Relaxed surfaces of Cs5Nb12O32 (P2/m)

Miller indices refer to the conventional cell with roughly a = 9.5 Å, b = 3.8 Å, c = 22.5 Å, beta = 95.0°. A slab's termination, or an adsorbate's site, needn't be the most stable one. Unless it was free, the lattice is the bulk crystal's, which may come from another functional.

A (001) slab (Cs5Nb12O32), relaxed in r2SCAN:
49
Lattice="3.8231 0 0 0 9.6032 0 0 0 37.8427" pbc="T T F"
Cs 1.912 8.736 8.782
O 0 1.191 9.513
O 0 6.665 9.496
O 0 3.921 10.086
Nb 0 2.195 10.945
Nb 0 5.64 10.915
O 1.912 2.473 11.541
O 1.912 5.378 11.53
O 0 0.524 12.224
O 0 7.268 12.244
O 0 3.956 12.783
Nb 1.912 3.987 13.289
Nb 0 8.703 13.352
O 1.912 8.728 13.922
O 1.912 2.549 14.451
O 1.912 5.353 14.509
O 0 0.587 15.108
O 0 7.29 15.176
Nb 1.912 0.871 15.623
Nb 1.912 7.05 15.763
O 1.912 8.771 16.602
Cs 0 3.943 17.025
O 1.912 1.768 17.144
O 1.912 6.122 17.258
Cs 0 0 18.921
O 1.912 3.481 20.585
O 1.912 7.835 20.698
Cs 0 5.66 20.818
O 1.912 0.832 21.241
Nb 1.912 2.553 22.079
Nb 1.912 8.733 22.22
O 0 2.313 22.666
O 0 9.016 22.735
O 1.912 4.251 23.333
O 1.912 7.055 23.392
O 1.912 0.875 23.921
Nb 0 0.9 24.491
Nb 1.912 5.616 24.554
O 0 5.647 25.059
O 0 2.335 25.599
O 0 9.079 25.619
O 1.912 4.226 26.312
O 1.912 7.13 26.302
Nb 0 3.963 26.928
Nb 0 7.408 26.898
O 0 5.682 27.756
O 0 2.938 28.347
O 0 8.413 28.33
Cs 1.912 0.867 29.061
